Relaxed structures from a DFT study of the coincidence interface of Ru(0001) with bcc Ta(110)

They can include metastable forms and reference structures, such as a clean host or a free molecule. Learned potentials proposed many of the starting structures, and made any amorphous part.

A slab (Ru48Ta40), relaxed in r2SCAN with the first 10 atoms held:
88
Lattice="-4.0563 7.0257 0 -6.7605 -7.0257 0 0 0 28.7462" pbc="T T F"
Ta -5.814 -4.918 22.746
Ta -3.38 -3.513 22.746
Ta -6.355 -2.108 22.746
Ta -9.329 -0.703 22.746
Ta -3.921 -0.703 22.746
Ta -6.896 0.703 22.746
Ta -1.487 0.703 22.746
Ta -4.462 2.108 22.746
Ta -2.028 3.513 22.746
Ta -5.003 4.918 22.746
Ru -6.056 -5.841 7.159
Ru -7.401 -3.498 7.163
Ru -4.704 -3.496 7.162
Ru -8.755 -1.157 7.163
Ru -6.052 -1.15 7.161
Ru -3.347 -1.157 7.163
Ru -7.406 1.189 7.161
Ru -4.704 1.185 7.159
Ru -1.998 1.189 7.161
Ru -6.049 3.528 7.163
Ru -3.352 3.529 7.162
Ru -4.7 5.875 7.161
Ru -6.048 -4.283 9.219
Ru -7.393 -1.944 9.205
Ru -4.695 -1.934 9.211
Ru -1.985 -1.944 9.205
Ru -8.759 0.407 9.215
Ru -6.062 0.415 9.212
Ru -3.351 0.407 9.215
Ru -0.653 0.415 9.212
Ru -4.696 2.743 9.219
Ru -7.407 2.751 9.22
Ru -1.998 2.751 9.22
Ru -3.343 5.091 9.211
Ru -6.07 -5.849 11.337
Ru -7.4 -3.512 11.331
Ru -4.707 -3.486 11.335
Ru -8.725 -1.165 11.308
Ru -3.317 -1.165 11.308
Ru -6.044 -1.144 11.325
Ru -7.429 1.196 11.334
Ru -4.718 1.177 11.337
Ru -2.021 1.196 11.334
Ru -6.048 3.514 11.331
Ru -3.355 3.54 11.335
Ru -4.692 5.881 11.325
Ru -6.013 -4.347 13.507
Ru -7.285 -2.01 13.465
Ru -4.654 -1.85 13.481
Ru -8.81 0.354 13.483
Ru -3.402 0.354 13.483
Ru -6.159 0.464 13.511
Ru -0.751 0.464 13.511
Ru -4.661 2.679 13.507
Ru -7.435 2.807 13.498
Ru -2.027 2.807 13.498
Ru -5.933 5.016 13.465
Ru -3.302 5.175 13.481
Ta -7.32 -4.208 15.763
Ta -4.906 -2.865 15.77
Ta -7.924 -1.36 15.776
Ta -2.515 -1.36 15.776
Ta -10.74 -0.041 15.802
Ta -5.332 -0.041 15.802
Ta -8.336 1.421 15.763
Ta -2.927 1.421 15.763
Ta -5.968 2.818 15.763
Ta -3.554 4.161 15.77
Ta -5.824 -4.907 18.141
Ta -6.368 -2.103 18.143
Ta -9.329 -0.7 18.134
Ta -3.92 -0.7 18.134
Ta -4.472 2.119 18.141
Ta -7.432 3.502 18.137
Ta -2.023 3.502 18.137
Ta -5.016 4.923 18.143
Ta -6.881 0.696 18.156
Ta -1.473 0.696 18.156
Ta -6.759 -7.024 20.482
Ta -7.302 -4.215 20.483
Ta -4.872 -2.811 20.485
Ta -7.842 -1.407 20.482
Ta -2.434 -1.407 20.482
Ta -5.407 0.002 20.482
Ta -8.38 1.407 20.489
Ta -2.972 1.407 20.489
Ta -5.95 2.811 20.483
Ta -3.52 4.215 20.485

A slab (Ru48Ta40), relaxed in r2SCAN with the first 10 atoms held:
88
Lattice="-4.0563 7.0257 0 -6.7605 -7.0257 0 0 0 28.7462" pbc="T T F"
Ta -5.814 -4.918 22.746
Ta -3.38 -3.513 22.746
Ta -6.355 -2.108 22.746
Ta -9.329 -0.703 22.746
Ta -3.921 -0.703 22.746
Ta -6.896 0.703 22.746
Ta -1.487 0.703 22.746
Ta -4.462 2.108 22.746
Ta -2.028 3.513 22.746
Ta -5.003 4.918 22.746
Ru -5.917 -5.718 7.16
Ru -7.267 -3.377 7.161
Ru -4.566 -3.375 7.163
Ru -8.619 -1.037 7.162
Ru -5.916 -1.028 7.161
Ru -3.21 -1.037 7.162
Ru -7.272 1.31 7.162
Ru -4.565 1.308 7.16
Ru -1.864 1.31 7.162
Ru -5.915 3.649 7.161
Ru -3.214 3.65 7.163
Ru -4.564 5.997 7.161
Ru -5.913 -4.159 9.219
Ru -7.256 -1.824 9.205
Ru -4.558 -1.814 9.215
Ru -1.848 -1.824 9.205
Ru -8.622 0.525 9.212
Ru -5.925 0.535 9.209
Ru -3.214 0.525 9.212
Ru -0.517 0.535 9.209
Ru -7.27 2.874 9.222
Ru -4.561 2.867 9.219
Ru -1.861 2.874 9.222
Ru -3.206 5.211 9.215
Ru -5.929 -5.726 11.33
Ru -7.268 -3.383 11.339
Ru -4.572 -3.365 11.336
Ru -8.583 -1.048 11.31
Ru -5.91 -1.026 11.322
Ru -3.175 -1.048 11.31
Ru -7.296 1.314 11.332
Ru -4.576 1.3 11.33
Ru -1.888 1.314 11.332
Ru -5.916 3.643 11.339
Ru -3.22 3.66 11.336
Ru -4.558 6 11.322
Ru -5.887 -4.231 13.497
Ru -7.131 -1.885 13.502
Ru -4.517 -1.751 13.479
Ru -8.679 0.462 13.485
Ru -3.27 0.462 13.485
Ru -5.996 0.605 13.471
Ru -0.588 0.605 13.471
Ru -4.535 2.795 13.497
Ru -7.31 2.92 13.511
Ru -1.902 2.92 13.511
Ru -5.779 5.141 13.502
Ru -3.165 5.275 13.479
Ta -7.289 -4.204 15.765
Ta -4.897 -2.838 15.762
Ta -7.937 -1.358 15.787
Ta -2.528 -1.358 15.787
Ta -10.754 -0.044 15.786
Ta -5.346 -0.044 15.786
Ta -8.333 1.447 15.774
Ta -2.924 1.447 15.774
Ta -5.937 2.822 15.765
Ta -3.545 4.188 15.762
Ta -5.82 -4.9 18.137
Ta -8.779 -3.518 18.139
Ta -9.335 -0.692 18.136
Ta -3.927 -0.692 18.136
Ta -6.88 0.702 18.147
Ta -1.472 0.702 18.147
Ta -4.468 2.126 18.137
Ta -7.427 3.508 18.139
Ta -6.367 -2.096 18.153
Ta -5.015 4.929 18.153
Ta -6.761 -7.021 20.482
Ta -7.299 -4.211 20.483
Ta -4.87 -2.808 20.488
Ta -7.844 -1.404 20.483
Ta -2.436 -1.404 20.483
Ta -5.409 0.004 20.482
Ta -8.38 1.409 20.485
Ta -2.971 1.409 20.485
Ta -5.947 2.814 20.483
Ta -3.518 4.218 20.488

A slab (Ru49Ta40), relaxed in r2SCAN with the first 10 atoms held:
89
Lattice="-4.0563 7.0257 0 -6.7605 -7.0257 0 0 0 28.7462" pbc="T T F"
Ta -5.814 -4.918 22.746
Ta -3.38 -3.513 22.746
Ta -6.355 -2.108 22.746
Ta -9.329 -0.703 22.746
Ta -3.921 -0.703 22.746
Ta -6.896 0.703 22.746
Ta -1.487 0.703 22.746
Ta -4.462 2.108 22.746
Ta -2.028 3.513 22.746
Ta -5.003 4.918 22.746
Ru -5.63 2.516 6.947
Ru -2.934 2.51 6.949
Ru -6.982 -4.519 6.953
Ru -8.34 -2.171 6.953
Ru -5.631 -2.18 6.956
Ru -2.929 -2.175 6.955
Ru -9.701 0.167 6.951
Ru -6.981 0.175 6.951
Ru -4.283 0.169 6.953
Ru -1.573 0.168 6.956
Ru -8.34 2.513 6.95
Ru -4.28 4.845 6.959
Ru -5.631 -5.293 9.011
Ru -6.986 -2.962 9.008
Ru -4.27 -2.966 8.999
Ru -8.345 -0.608 8.986
Ru -5.63 -0.612 8.994
Ru -2.926 -0.613 8.997
Ru -6.985 1.741 9.013
Ru -4.278 1.742 9.013
Ru -1.574 1.723 9.016
Ru -5.634 4.071 9.02
Ru -2.922 4.06 9.003
Ru -4.281 6.406 9.008
Ru -6.986 -4.529 11.122
Ru -8.343 -2.158 11.102
Ru -5.613 -2.197 11.1
Ru -9.709 0.171 11.125
Ru -7.007 0.18 11.087
Ru -4.271 0.194 11.092
Ru -1.575 0.159 11.131
Ru -5.63 2.521 11.13
Ru -2.921 2.499 11.146
Ru -4.249 4.826 11.125
Ru -2.937 -2.18 11.151
Ru -8.34 2.509 11.161
Ru -5.627 -0.555 13.1
Ru -7.02 -2.957 13.195
Ru -5.664 -5.305 13.337
Ru -4.155 -3.037 13.318
Ru -8.363 -0.53 13.252
Ru -2.969 -0.53 13.25
Ru -6.958 1.666 13.302
Ru -2.818 4.04 13.287
Ru -5.615 4.1 13.287
Ru -4.32 6.323 13.296
Ru -1.524 1.671 13.358
Ru -4.309 1.763 13.392
Ru -5.652 -2.063 15.115
Ta -7.201 -4.155 15.64
Ta -8.082 -1.441 15.636
Ta -2.463 -1.349 15.575
Ta -5.531 0.284 15.607
Ta -8.416 1.304 15.586
Ta -2.963 1.515 15.639
Ta -5.956 2.874 15.623
Ta -3.703 4.298 15.636
Ta -0.079 0.101 15.657
Ta -4.326 -3.235 16.556
Ta -3.958 -0.661 18.042
Ta -1.561 0.731 18.042
Ta -2.057 3.55 18.041
Ta -5.022 4.993 18.029
Ta -5.866 -4.958 18.148
Ta -6.423 -2.082 18.063
Ta -9.373 -0.687 18.09
Ta -6.951 0.72 18.054
Ta -4.47 2.141 18.056
Ta -7.201 3.45 18.632
Ta -0.022 0.014 20.44
Ta -2.985 1.419 20.432
Ta -3.505 4.247 20.444
Ta -7.332 -4.204 20.471
Ta -7.864 -1.404 20.456
Ta -2.445 -1.382 20.476
Ta -5.41 -0.029 20.452
Ta -8.405 1.386 20.502
Ta -4.921 -2.8 20.551
Ta -5.857 2.761 20.631

A slab (Ru48Ta40), relaxed in r2SCAN with the first 10 atoms held:
88
Lattice="-4.0563 7.0257 0 -6.7605 -7.0257 0 0 0 28.7462" pbc="T T F"
Ta -5.814 -4.918 22.746
Ta -3.38 -3.513 22.746
Ta -6.355 -2.108 22.746
Ta -9.329 -0.703 22.746
Ta -3.921 -0.703 22.746
Ta -6.896 0.703 22.746
Ta -1.487 0.703 22.746
Ta -4.462 2.108 22.746
Ta -2.028 3.513 22.746
Ta -5.003 4.918 22.746
Ru -6.724 -6.199 7.159
Ru -8.075 -3.86 7.161
Ru -5.373 -3.851 7.16
Ru -9.43 -1.515 7.159
Ru -6.729 -1.512 7.161
Ru -4.021 -1.515 7.159
Ru -8.079 0.828 7.162
Ru -5.372 0.827 7.159
Ru -2.671 0.828 7.162
Ru -6.723 3.166 7.161
Ru -4.02 3.175 7.16
Ru -5.377 5.513 7.161
Ru -6.713 -4.646 9.204
Ru -8.079 -2.297 9.211
Ru -5.382 -2.287 9.208
Ru -2.671 -2.297 9.211
Ru -9.426 0.045 9.218
Ru -4.017 0.045 9.218
Ru -6.726 0.052 9.221
Ru -1.318 0.052 9.221
Ru -8.071 2.39 9.214
Ru -5.361 2.38 9.204
Ru -2.663 2.39 9.214
Ru -4.03 4.738 9.208
Ru -6.725 -6.205 11.338
Ru -8.04 -3.87 11.31
Ru -5.367 -3.847 11.322
Ru -9.441 -1.521 11.329
Ru -6.753 -1.507 11.331
Ru -4.033 -1.521 11.329
Ru -8.086 0.839 11.335
Ru -5.372 0.821 11.338
Ru -2.677 0.839 11.335
Ru -6.688 3.156 11.31
Ru -4.015 3.178 11.322
Ru -5.401 5.518 11.331
Ru -6.588 -4.706 13.503
Ru -8.135 -2.358 13.485
Ru -2.727 -2.358 13.485
Ru -5.453 -2.216 13.469
Ru -9.4 -0.026 13.497
Ru -3.992 -0.026 13.497
Ru -6.768 0.099 13.509
Ru -1.36 0.099 13.509
Ru -5.236 2.32 13.503
Ru -8.031 2.454 13.478
Ru -2.622 2.454 13.478
Ru -4.101 4.81 13.469
Ta -7.395 -4.175 15.787
Ta -4.804 -2.861 15.785
Ta -7.793 -1.37 15.774
Ta -2.384 -1.37 15.774
Ta -10.805 0.004 15.764
Ta -5.396 0.004 15.764
Ta -8.413 1.371 15.762
Ta -3.005 1.371 15.762
Ta -6.043 2.85 15.787
Ta -3.452 4.164 15.785
Ta -3.386 -3.508 18.136
Ta -6.339 -2.113 18.147
Ta -9.336 -0.689 18.136
Ta -3.928 -0.689 18.136
Ta -6.886 0.693 18.139
Ta -1.478 0.693 18.139
Ta -2.033 3.518 18.136
Ta -4.987 4.913 18.147
Ta -5.826 -4.911 18.153
Ta -4.474 2.114 18.153
Ta -6.759 -7.024 20.483
Ta -7.303 -4.217 20.483
Ta -4.869 -2.808 20.482
Ta -7.839 -1.404 20.485
Ta -2.43 -1.404 20.485
Ta -5.407 0.001 20.483
Ta -8.386 1.405 20.488
Ta -2.978 1.405 20.488
Ta -5.951 2.809 20.483
Ta -3.516 4.217 20.482

A periodic cell (Ru84Ta40), relaxed in r2SCAN with the first 22 atoms held:
124
Lattice="-4.0563 7.0257 0 -6.7605 -7.0257 0 -0.5443 -0.341 24.4468" pbc="T T T"
Ru -6.151 -4.24 1.103
Ru -4.654 -2.008 1.119
Ru -7.433 -1.9 1.136
Ru -2.025 -1.9 1.136
Ru -8.71 0.476 1.142
Ru -3.302 0.476 1.142
Ru -7.449 2.685 1.142
Ru -2.041 2.685 1.142
Ru -4.799 2.786 1.103
Ru -3.301 5.018 1.119
Ru -5.949 0.32 1.166
Ru -0.541 0.32 1.166
Ta -5.841 -5.061 23.256
Ta -8.843 -3.606 23.296
Ta -6.483 -2.196 23.302
Ta -9.472 -0.865 23.283
Ta -4.064 -0.865 23.283
Ta -7.079 0.648 23.285
Ta -1.671 0.648 23.285
Ta -4.488 1.965 23.256
Ta -7.491 3.42 23.296
Ta -5.131 4.83 23.302
Ru -6.041 -5.841 3.283
Ru -7.425 -3.502 3.276
Ru -4.714 -3.523 3.268
Ru -8.758 -1.155 3.275
Ru -6.041 -1.187 3.282
Ru -3.35 -1.155 3.275
Ru -7.373 1.163 3.298
Ru -4.689 1.184 3.283
Ru -1.965 1.163 3.298
Ru -6.073 3.524 3.276
Ru -3.362 3.503 3.268
Ru -4.689 5.838 3.282
Ru -6.057 -4.283 5.389
Ru -4.693 -1.956 5.382
Ru -7.405 -1.95 5.384
Ru -1.996 -1.95 5.384
Ru -8.749 0.393 5.388
Ru -6.042 0.385 5.391
Ru -3.341 0.393 5.388
Ru -0.633 0.385 5.391
Ru -7.406 2.732 5.386
Ru -4.705 2.742 5.389
Ru -1.998 2.732 5.386
Ru -3.341 5.07 5.382
Ru -6.047 -5.851 7.528
Ru -7.4 -3.512 7.536
Ru -4.697 -3.51 7.536
Ru -8.751 -1.17 7.531
Ru -6.044 -1.168 7.533
Ru -3.342 -1.17 7.531
Ru -7.399 1.173 7.53
Ru -4.695 1.175 7.528
Ru -1.991 1.173 7.53
Ru -6.048 3.514 7.536
Ru -3.345 3.515 7.536
Ru -4.692 5.858 7.533
Ru -6.049 -4.294 9.682
Ru -7.394 -1.958 9.672
Ru -1.985 -1.958 9.672
Ru -4.692 -1.949 9.677
Ru -8.758 0.387 9.676
Ru -6.058 0.397 9.674
Ru -3.349 0.387 9.676
Ru -0.65 0.397 9.674
Ru -7.406 2.736 9.683
Ru -4.697 2.731 9.682
Ru -1.997 2.736 9.683
Ru -3.34 5.076 9.677
Ru -6.063 -5.862 11.785
Ru -7.4 -3.522 11.792
Ru -4.705 -3.496 11.788
Ru -8.719 -1.183 11.768
Ru -6.043 -1.16 11.781
Ru -3.31 -1.183 11.768
Ru -7.431 1.181 11.785
Ru -4.711 1.164 11.785
Ru -2.022 1.181 11.785
Ru -6.048 3.504 11.792
Ru -3.353 3.529 11.788
Ru -4.691 5.865 11.781
Ru -6.019 -4.357 13.936
Ru -7.279 -2.021 13.938
Ru -10.06 -1.882 13.919
Ru -4.652 -1.882 13.919
Ru -8.808 0.335 13.921
Ru -3.4 0.335 13.921
Ru -6.13 0.463 13.918
Ru -0.722 0.463 13.918
Ru -4.667 2.668 13.936
Ru -7.448 2.778 13.939
Ru -2.039 2.778 13.939
Ru -5.927 5.005 13.938
Ta -7.402 -4.299 16.209
Ta -5.003 -2.945 16.215
Ta -8.041 -1.455 16.239
Ta -2.632 -1.455 16.239
Ta -10.854 -0.144 16.239
Ta -5.446 -0.144 16.239
Ta -8.433 1.338 16.225
Ta -3.025 1.338 16.225
Ta -6.05 2.727 16.209
Ta -3.651 4.081 16.215
Ta -5.921 -4.999 18.585
Ta -8.884 -3.616 18.583
Ta -6.475 -2.2 18.601
Ta -9.443 -0.796 18.588
Ta -4.035 -0.796 18.588
Ta -6.982 0.599 18.601
Ta -1.574 0.599 18.601
Ta -4.569 2.027 18.585
Ta -7.531 3.41 18.583
Ta -5.123 4.826 18.601
Ta -7.389 -4.319 20.901
Ta -4.984 -2.902 20.923
Ta -7.946 -1.52 20.924
Ta -2.537 -1.52 20.924
Ta -10.939 -0.095 20.919
Ta -5.53 -0.095 20.919
Ta -8.486 1.309 20.925
Ta -3.077 1.309 20.925
Ta -6.037 2.707 20.901
Ta -3.632 4.123 20.923

A periodic cell (Ru83Ta40), relaxed in r2SCAN with the first 22 atoms held:
123
Lattice="-4.0563 7.0257 0 -6.7605 -7.0257 0 -0.5443 -0.341 24.4468" pbc="T T T"
Ru -6.151 -4.24 1.103
Ru -4.654 -2.008 1.119
Ru -7.433 -1.9 1.136
Ru -2.025 -1.9 1.136
Ru -8.71 0.476 1.142
Ru -3.302 0.476 1.142
Ru -7.449 2.685 1.142
Ru -2.041 2.685 1.142
Ru -4.799 2.786 1.103
Ru -3.301 5.018 1.119
Ru -5.949 0.32 1.166
Ru -0.541 0.32 1.166
Ta -5.841 -5.061 23.256
Ta -8.843 -3.606 23.296
Ta -6.483 -2.196 23.302
Ta -9.472 -0.865 23.283
Ta -4.064 -0.865 23.283
Ta -7.079 0.648 23.285
Ta -1.671 0.648 23.285
Ta -4.488 1.965 23.256
Ta -7.491 3.42 23.296
Ta -5.131 4.83 23.302
Ru -6.041 -5.841 3.284
Ru -7.426 -3.501 3.278
Ru -4.714 -3.522 3.271
Ru -8.757 -1.156 3.289
Ru -6.041 -1.187 3.282
Ru -3.35 -1.153 3.279
Ru -7.372 1.162 3.299
Ru -4.69 1.184 3.289
Ru -1.962 1.166 3.306
Ru -6.073 3.524 3.281
Ru -3.362 3.504 3.269
Ru -4.687 5.84 3.282
Ru -6.058 -4.282 5.392
Ru -4.694 -1.954 5.385
Ru -7.404 -1.949 5.39
Ru -1.996 -1.948 5.388
Ru -8.749 0.396 5.396
Ru -6.044 0.386 5.407
Ru -3.338 0.395 5.395
Ru -0.631 0.388 5.411
Ru -7.408 2.734 5.388
Ru -4.705 2.742 5.392
Ru -1.997 2.736 5.404
Ru -3.341 5.074 5.39
Ru -6.043 -5.844 7.54
Ru -7.397 -3.505 7.544
Ru -4.698 -3.504 7.549
Ru -6.049 -1.168 7.542
Ru -3.343 -1.168 7.532
Ru -7.402 1.175 7.537
Ru -4.696 1.176 7.536
Ru -1.99 1.179 7.544
Ru -6.048 3.515 7.538
Ru -3.346 3.523 7.541
Ru -4.689 5.856 7.541
Ru -8.751 -1.165 7.553
Ru -6.047 -4.277 9.688
Ru -1.989 -1.963 9.678
Ru -7.427 -1.94 9.681
Ru -4.688 -1.943 9.687
Ru -8.765 0.358 9.685
Ru -6.063 0.395 9.694
Ru -3.349 0.389 9.671
Ru -0.646 0.398 9.681
Ru -7.407 2.741 9.679
Ru -4.7 2.733 9.679
Ru -1.993 2.755 9.696
Ru -3.309 5.1 9.681
Ru -6.067 -5.842 11.78
Ru -7.397 -3.502 11.814
Ru -4.692 -3.497 11.796
Ru -6.07 -1.169 11.797
Ru -3.297 -1.181 11.767
Ru -7.429 1.182 11.781
Ru -4.688 1.18 11.778
Ru -2.02 1.183 11.776
Ru -6.052 3.483 11.791
Ru -3.34 3.541 11.791
Ru -4.67 5.871 11.777
Ru -9.936 -1.869 13.837
Ru -8.755 0.243 13.845
Ru -6.001 -4.397 13.936
Ru -8.78 -4.253 13.929
Ru -4.603 -1.883 13.913
Ru -3.369 0.337 13.92
Ru -6.116 0.451 13.879
Ru -0.714 0.459 13.88
Ru -4.672 2.638 13.941
Ru -7.416 2.794 13.947
Ru -5.857 4.997 13.949
Ru -7.175 -2.069 14.041
Ta -7.408 -4.324 16.21
Ta -5.008 -2.962 16.206
Ta -8.045 -1.478 16.245
Ta -2.633 -1.46 16.222
Ta -5.456 -0.158 16.223
Ta -10.859 -0.146 16.206
Ta -8.44 1.312 16.155
Ta -3.045 1.352 16.221
Ta -6.051 2.717 16.209
Ta -3.67 4.106 16.151
Ta -5.915 -5.005 18.569
Ta -8.892 -3.618 18.563
Ta -6.473 -2.208 18.606
Ta -9.451 -0.795 18.565
Ta -4.039 -0.8 18.578
Ta -6.986 0.595 18.581
Ta -1.575 0.595 18.583
Ta -4.575 2.023 18.58
Ta -7.531 3.407 18.572
Ta -5.124 4.823 18.586
Ta -7.388 -4.322 20.894
Ta -4.983 -2.906 20.92
Ta -7.949 -1.522 20.917
Ta -2.538 -1.517 20.918
Ta -10.94 -0.095 20.909
Ta -5.532 -0.098 20.914
Ta -8.484 1.306 20.919
Ta -3.076 1.308 20.92
Ta -6.036 2.707 20.893
Ta -3.632 4.122 20.915

A periodic cell (Ru83Ta40), relaxed in r2SCAN with the first 22 atoms held:
123
Lattice="-4.0563 7.0257 0 -6.7605 -7.0257 0 -0.5443 -0.341 24.4468" pbc="T T T"
Ru -6.151 -4.24 1.103
Ru -4.654 -2.008 1.119
Ru -7.433 -1.9 1.136
Ru -2.025 -1.9 1.136
Ru -8.71 0.476 1.142
Ru -3.302 0.476 1.142
Ru -7.449 2.685 1.142
Ru -2.041 2.685 1.142
Ru -4.799 2.786 1.103
Ru -3.301 5.018 1.119
Ru -5.949 0.32 1.166
Ru -0.541 0.32 1.166
Ta -5.841 -5.061 23.256
Ta -8.843 -3.606 23.296
Ta -6.483 -2.196 23.302
Ta -9.472 -0.865 23.283
Ta -4.064 -0.865 23.283
Ta -7.079 0.648 23.285
Ta -1.671 0.648 23.285
Ta -4.488 1.965 23.256
Ta -7.491 3.42 23.296
Ta -5.131 4.83 23.302
Ru -6.053 -5.843 3.282
Ru -7.436 -3.505 3.29
Ru -4.725 -3.525 3.269
Ru -8.77 -1.158 3.278
Ru -6.052 -1.19 3.282
Ru -3.363 -1.158 3.281
Ru -7.385 1.161 3.302
Ru -4.7 1.183 3.286
Ru -1.975 1.16 3.301
Ru -6.085 3.522 3.282
Ru -3.371 3.502 3.269
Ru -4.698 5.838 3.289
Ru -6.078 -4.287 5.395
Ru -7.426 -1.952 5.389
Ru -4.716 -1.959 5.397
Ru -2.016 -1.953 5.389
Ru -8.772 0.391 5.391
Ru -6.063 0.382 5.396
Ru -3.362 0.388 5.392
Ru -0.655 0.383 5.411
Ru -7.429 2.729 5.388
Ru -4.726 2.738 5.392
Ru -2.018 2.729 5.391
Ru -3.361 5.066 5.4
Ru -6.078 -5.851 7.532
Ru -4.734 -3.519 7.544
Ru -8.78 -1.172 7.541
Ru -6.079 -1.175 7.535
Ru -3.375 -1.175 7.54
Ru -7.433 1.17 7.536
Ru -4.726 1.167 7.533
Ru -2.026 1.172 7.539
Ru -6.08 3.509 7.542
Ru -3.373 3.504 7.543
Ru -4.724 5.852 7.545
Ru -7.433 -3.517 7.557
Ru -6.121 -4.288 9.689
Ru -7.441 -1.992 9.675
Ru -4.741 -1.96 9.695
Ru -2.029 -1.966 9.67
Ru -8.796 0.395 9.674
Ru -6.105 0.391 9.672
Ru -3.396 0.38 9.68
Ru -0.693 0.397 9.685
Ru -7.447 2.73 9.688
Ru -4.743 2.71 9.69
Ru -2.005 2.745 9.693
Ru -3.382 5.062 9.68
Ru -8.797 -1.187 11.746
Ru -6.121 -5.867 11.789
Ru -4.788 -3.514 11.806
Ru -6.089 -1.166 11.783
Ru -3.354 -1.178 11.769
Ru -4.779 1.116 11.801
Ru -7.467 1.17 11.789
Ru -2.064 1.18 11.795
Ru -6.097 3.48 11.789
Ru -3.387 3.509 11.787
Ru -4.743 5.85 11.778
Ru -7.386 -2.205 13.718
Ru -10.106 -1.891 13.893
Ru -4.726 -1.9 13.926
Ru -8.851 0.32 13.884
Ru -3.462 0.297 13.932
Ru -0.806 0.402 13.937
Ru -4.716 2.638 13.937
Ru -7.466 2.765 13.927
Ru -2.037 2.759 13.898
Ru -5.986 4.978 13.911
Ru -6.023 -4.421 14.023
Ru -6.22 0.389 13.991
Ta -7.899 -1.423 16.079
Ta -7.328 -4.259 16.212
Ta -4.899 -2.926 16.228
Ta -2.527 -1.398 16.235
Ta -10.752 -0.096 16.232
Ta -8.336 1.341 16.208
Ta -2.941 1.39 16.194
Ta -5.992 2.775 16.21
Ta -3.567 4.116 16.195
Ta -5.331 -0.083 16.256
Ta -5.859 -4.981 18.584
Ta -8.828 -3.592 18.562
Ta -6.421 -2.176 18.558
Ta -9.368 -0.779 18.553
Ta -3.969 -0.775 18.59
Ta -6.923 0.617 18.599
Ta -1.511 0.625 18.596
Ta -4.51 2.053 18.581
Ta -7.474 3.43 18.582
Ta -5.055 4.852 18.584
Ta -7.362 -4.307 20.893
Ta -4.956 -2.893 20.916
Ta -7.915 -1.507 20.908
Ta -2.503 -1.505 20.922
Ta -10.904 -0.082 20.91
Ta -5.5 -0.085 20.912
Ta -8.455 1.315 20.921
Ta -3.048 1.321 20.926
Ta -6.007 2.721 20.901
Ta -3.601 4.138 20.913

A periodic cell (Ru83Ta40), relaxed in r2SCAN with the first 22 atoms held:
123
Lattice="-4.0563 7.0257 0 -6.7605 -7.0257 0 -0.5443 -0.341 24.4468" pbc="T T T"
Ru -6.151 -4.24 1.103
Ru -4.654 -2.008 1.119
Ru -7.433 -1.9 1.136
Ru -2.025 -1.9 1.136
Ru -8.71 0.476 1.142
Ru -3.302 0.476 1.142
Ru -7.449 2.685 1.142
Ru -2.041 2.685 1.142
Ru -4.799 2.786 1.103
Ru -3.301 5.018 1.119
Ru -5.949 0.32 1.166
Ru -0.541 0.32 1.166
Ta -5.841 -5.061 23.256
Ta -8.843 -3.606 23.296
Ta -6.483 -2.196 23.302
Ta -9.472 -0.865 23.283
Ta -4.064 -0.865 23.283
Ta -7.079 0.648 23.285
Ta -1.671 0.648 23.285
Ta -4.488 1.965 23.256
Ta -7.491 3.42 23.296
Ta -5.131 4.83 23.302
Ru -6.043 -5.839 3.288
Ru -7.429 -3.5 3.278
Ru -4.718 -3.521 3.27
Ru -8.762 -1.153 3.277
Ru -6.044 -1.185 3.295
Ru -3.354 -1.153 3.277
Ru -7.377 1.163 3.299
Ru -4.694 1.184 3.282
Ru -1.97 1.163 3.303
Ru -6.077 3.525 3.281
Ru -3.365 3.503 3.271
Ru -4.693 5.839 3.286
Ru -6.063 -4.28 5.406
Ru -4.697 -1.954 5.39
Ru -7.41 -1.947 5.388
Ru -2.004 -1.949 5.387
Ru -8.753 0.397 5.405
Ru -6.048 0.387 5.399
Ru -3.349 0.393 5.402
Ru -0.638 0.389 5.396
Ru -7.414 2.733 5.39
Ru -4.712 2.742 5.39
Ru -2.005 2.734 5.39
Ru -3.347 5.071 5.386
Ru -6.056 -5.848 7.539
Ru -7.414 -3.505 7.542
Ru -4.703 -3.503 7.548
Ru -8.758 -1.169 7.539
Ru -3.355 -1.169 7.541
Ru -7.406 1.176 7.538
Ru -4.708 1.172 7.537
Ru -2.004 1.175 7.536
Ru -6.057 3.516 7.548
Ru -3.357 3.515 7.536
Ru -4.702 5.862 7.532
Ru -6.054 -1.167 7.555
Ru -6.063 -4.282 9.686
Ru -1.995 -1.953 9.675
Ru -7.376 -1.936 9.675
Ru -4.733 -1.932 9.691
Ru -8.764 0.391 9.684
Ru -6.079 0.362 9.686
Ru -3.364 0.387 9.7
Ru -0.666 0.404 9.67
Ru -7.413 2.744 9.688
Ru -4.713 2.729 9.682
Ru -2.017 2.738 9.678
Ru -3.36 5.069 9.679
Ru -6.087 -5.857 11.781
Ru -7.413 -3.518 11.792
Ru -4.723 -3.496 11.794
Ru -8.719 -1.167 11.752
Ru -3.317 -1.185 11.787
Ru -4.746 1.146 11.792
Ru -7.44 1.199 11.795
Ru -2.019 1.218 11.793
Ru -6.053 3.513 11.794
Ru -3.378 3.51 11.785
Ru -4.707 5.88 11.773
Ru -7.199 -1.905 13.763
Ru -6.03 -4.343 13.931
Ru -10.081 -1.87 13.893
Ru -4.721 -1.824 13.882
Ru -8.829 0.342 13.89
Ru -3.41 0.362 13.902
Ru -0.746 0.487 13.948
Ru -4.668 2.682 13.933
Ru -7.448 2.809 13.929
Ru -5.919 5.018 13.93
Ru -8.781 -4.196 13.962
Ru -6.176 0.503 14.007
Ta -8.005 -1.485 16.133
Ta -7.363 -4.311 16.209
Ta -4.942 -2.953 16.176
Ta -2.607 -1.433 16.222
Ta -10.818 -0.147 16.232
Ta -8.401 1.318 16.211
Ta -3 1.348 16.222
Ta -6.034 2.732 16.201
Ta -3.632 4.078 16.204
Ta -5.421 -0.138 16.251
Ta -5.898 -5.007 18.569
Ta -8.862 -3.621 18.573
Ta -6.46 -2.205 18.56
Ta -9.412 -0.806 18.564
Ta -4.017 -0.8 18.582
Ta -6.97 0.596 18.596
Ta -1.555 0.597 18.6
Ta -4.554 2.028 18.577
Ta -7.517 3.411 18.567
Ta -5.104 4.827 18.591
Ta -7.377 -4.321 20.892
Ta -4.976 -2.903 20.913
Ta -7.937 -1.523 20.912
Ta -2.529 -1.52 20.919
Ta -10.928 -0.098 20.914
Ta -5.524 -0.098 20.913
Ta -8.478 1.305 20.918
Ta -3.07 1.308 20.923
Ta -6.029 2.708 20.896
Ta -3.62 4.124 20.918
